Relaxed structures: BaPbPCl

In BaPbPCl, every P atom was replaced by N or As. Each began in the structure of BaPbPCl, and the atoms and the lattice relaxed within its symmetry.

BaPbPCl (Pmm2), unstable to distortion according to a learned potential, relaxed in r2SCAN+rVV10 (our DFT code):
{"group": "Pmm2", "cell": {"a": 4.314, "b": 6.224, "c": 4.672}, "sites": [["Ba", "1a", 0, 0, 0.5243], ["Cl", "1c", 0.5, 0, 0.0313], ["P", "1b", 0, 0.5, 0.6589], ["Pb", "1d", 0.5, 0.5, 0.0217]]}

BaPbPCl (Pmm2), unstable to distortion according to a learned potential, relaxed in rVV10 (our DFT code):
{"group": "Pmm2", "cell": {"a": 4.331, "b": 6.357, "c": 4.668}, "sites": [["Ba", "1a", 0, 0, 0.5419], ["Cl", "1c", 0.5, 0, 0.0481], ["P", "1b", 0, 0.5, 0.6345], ["Pb", "1d", 0.5, 0.5, 0.0117]]}

BaPbPCl (Pmm2), unstable to distortion according to a learned potential, relaxed in BEEF-vdW (VASP):
{"group": "Pmm2", "cell": {"a": 4.394, "b": 6.355, "c": 4.795}, "sites": [["Ba", "1a", 0, 0, 0.5456], ["Cl", "1c", 0.5, 0, 0.0529], ["P", "1b", 0, 0.5, 0.6384], ["Pb", "1d", 0.5, 0.5, 0.9992]]}

BaPbNCl (Pmm2), unstable to distortion according to a learned potential, relaxed in rVV10 (our DFT code):
{"group": "Pmm2", "cell": {"a": 3.897, "b": 5.747, "c": 4.952}, "sites": [["Ba", "1a", 0, 0, 0.5543], ["Cl", "1c", 0.5, 0, 0.06], ["N", "1b", 0, 0.5, 0.6743], ["Pb", "1d", 0.5, 0.5, 0.9476]]}

BaPbNCl (Pmm2), unstable to distortion according to a learned potential, relaxed in BEEF-vdW (VASP):
{"group": "Pmm2", "cell": {"a": 3.932, "b": 5.767, "c": 5.074}, "sites": [["Ba", "1a", 0, 0, 0.5591], ["Cl", "1c", 0.5, 0, 0.0668], ["N", "1b", 0, 0.5, 0.6732], ["Pb", "1d", 0.5, 0.5, 0.9371]]}

BaPbAsCl (Pmm2), unstable to distortion according to a learned potential, relaxed in r2SCAN+rVV10 (our DFT code):
{"group": "Pmm2", "cell": {"a": 4.408, "b": 6.354, "c": 4.631}, "sites": [["As", "1b", 0, 0.5, 0.6471], ["Ba", "1a", 0, 0, 0.5241], ["Cl", "1c", 0.5, 0, 0.0344], ["Pb", "1d", 0.5, 0.5, 0.0306]]}

BaPbAsCl (Pmm2), unstable to distortion according to a learned potential, relaxed in rVV10 (our DFT code):
{"group": "Pmm2", "cell": {"a": 4.396, "b": 6.531, "c": 4.631}, "sites": [["As", "1b", 0, 0.5, 0.6142], ["Ba", "1a", 0, 0, 0.547], ["Cl", "1c", 0.5, 0, 0.0533], ["Pb", "1d", 0.5, 0.5, 0.0217]]}

BaPbAsCl (Pmm2), unstable to distortion according to a learned potential, relaxed in BEEF-vdW (VASP):
{"group": "Pmm2", "cell": {"a": 4.484, "b": 6.527, "c": 4.76}, "sites": [["As", "1b", 0, 0.5, 0.6216], ["Ba", "1a", 0, 0, 0.5502], ["Cl", "1c", 0.5, 0, 0.0583], ["Pb", "1d", 0.5, 0.5, 0.0061]]}

BaPbAsCl (Pmm2), held on the lattice of BaPbPCl, relaxed in r2SCAN+rVV10 (our DFT code):
{"group": "Pmm2", "cell": {"a": 4.316, "b": 6.219, "c": 4.671}, "sites": [["As", "1b", 0, 0.5, 0.6612], ["Ba", "1a", 0, 0, 0.5097], ["Cl", "1c", 0.5, 0, 0.0218], ["Pb", "1d", 0.5, 0.5, 0.0434]]}

BaPbAsCl (Pmm2), held on the lattice of BaPbPCl, relaxed in rVV10 (our DFT code):
{"group": "Pmm2", "cell": {"a": 4.365, "b": 6.334, "c": 4.651}, "sites": [["As", "1b", 0, 0.5, 0.638], ["Ba", "1a", 0, 0, 0.5237], ["Cl", "1c", 0.5, 0, 0.0346], ["Pb", "1d", 0.5, 0.5, 0.0399]]}

BaPbAsCl (Pmm2), held on the lattice of BaPbPCl, relaxed in BEEF-vdW (VASP):
{"group": "Pmm2", "cell": {"a": 4.402, "b": 6.351, "c": 4.791}, "sites": [["As", "1b", 0, 0.5, 0.6333], ["Ba", "1a", 0, 0, 0.5361], ["Cl", "1c", 0.5, 0, 0.0488], ["Pb", "1d", 0.5, 0.5, 0.018]]}
